Relaxed surfaces of HfZrC (C2/m)

Miller indices refer to the conventional cell with roughly a = 10.8 Å, b = 3.3 Å, c = 5.8 Å, beta = 99.9°. A slab's termination, or an adsorbate's site, needn't be the most stable one. Unless it was free, the lattice is the bulk crystal's, which may come from another functional.

A (100) slab (6 C, 6 Hf and 6 Zr atoms), relaxed in r2SCAN:
18
Lattice="3.3115 0 0 0 5.7377 0 0 0 28.1375" pbc="T T F"
Zr 0 3.821 7.495
Hf 1.656 0.947 7.56
C 1.656 4.771 8.725
C 0 1.91 8.751
Hf 1.656 2.87 10.002
Zr 0 5.723 10.028
Hf 0 1.913 12.834
Zr 1.656 4.78 12.813
C 0 0 14.069
C 1.656 2.869 14.069
Zr 1.656 0.957 15.325
Hf 0 3.825 15.304
Zr 0 0.014 18.109
Hf 1.656 2.868 18.135
C 1.656 0.966 19.413
C 0 3.828 19.386
Zr 0 1.917 20.643
Hf 1.656 4.791 20.577

A (201) slab (8 C, 8 Hf and 8 Zr atoms), relaxed in r2SCAN with the first 10 atoms held:
24
Lattice="3.3115 0 0 -1.6557 8.5474 0 0 0 28.2432" pbc="T T F"
C 0 6.3 11.439
Hf 1.656 7.816 11.812
Zr 0 2.521 12.831
C 1.656 4.052 13.221
Zr 0 5.583 13.612
Hf 1.656 0.288 14.631
C 0 1.804 15.004
Hf 1.656 3.321 15.377
Zr 1.656 6.573 16.396
C 0 8.104 16.787
Hf 0 0.763 7.599
C 1.656 2.233 7.873
Hf 0 3.663 8.492
Zr 0 6.995 9.257
C 1.656 8.5 9.639
Zr 1.656 1.521 10.126
Hf 1.656 4.775 11.064
Zr 0 1.097 17.195
Hf 0 4.337 18.163
C 1.656 5.892 18.594
Hf 0 7.396 18.92
Zr 1.656 2.179 19.861
C 0 3.653 20.391
Zr 1.656 5.148 20.687

A (101) slab (10 C, 10 Hf and 10 Zr atoms), relaxed in r2SCAN:
30
Lattice="3.3115 0 0 0 13.0942 0 0 0 24.4179" pbc="T T F"
C 1.656 5.014 7.53
C 1.656 11.526 7.505
Zr 0 9.975 7.638
Hf 0 3.488 7.689
Zr 0 13.067 7.652
Hf 0 6.533 7.752
Hf 1.656 11.497 9.832
Zr 1.656 1.788 9.89
C 0 3.351 9.903
Zr 1.656 4.964 9.893
Hf 1.656 8.358 9.919
C 0 9.912 9.887
C 1.656 1.677 12.209
Hf 0 3.242 12.152
C 1.656 8.224 12.209
Zr 0 9.813 12.158
Hf 0 0.112 12.266
Zr 0 6.635 12.26
C 0 0.003 14.515
Zr 1.656 1.566 14.528
C 0 6.537 14.53
Hf 1.656 8.091 14.499
Zr 1.656 11.485 14.525
Hf 1.656 4.952 14.585
Hf 0 9.916 16.666
Hf 0 12.961 16.728
Zr 0 3.382 16.766
Zr 0 6.473 16.78
C 1.656 4.923 16.913
C 1.656 11.435 16.888

A (31-1) slab (10 C, 10 Hf and 10 Zr atoms), relaxed in r2SCAN:
30
Lattice="6.6247 0 0 3.3135 6.5442 0 0 0 24.4206" pbc="T T F"
C 3.315 3.226 7.54
C 6.627 3.225 7.495
Zr 8.276 4.769 7.642
Hf 1.659 1.702 7.725
Zr 4.97 1.691 7.681
Hf 4.979 4.759 7.686
Hf 3.319 3.275 9.861
Zr 6.623 3.255 9.868
C 4.97 4.865 9.902
C 8.284 4.862 9.891
Zr 3.311 6.432 9.896
Hf 6.63 6.41 9.913
Hf 4.968 4.975 12.148
C 0 0 12.21
C 3.312 0 12.21
Zr 8.284 4.958 12.163
Zr 1.654 1.586 12.258
Hf 4.97 1.57 12.273
Hf 3.308 0.134 14.507
Zr 6.627 0.112 14.525
C 1.654 1.683 14.53
C 4.968 1.679 14.518
Zr 3.315 3.289 14.553
Hf 6.619 3.269 14.559
Hf 4.96 1.785 16.734
Hf 8.279 4.842 16.695
Zr 4.968 4.853 16.74
Zr 1.662 1.775 16.779
C 3.311 3.319 16.925
C 6.623 3.318 16.88
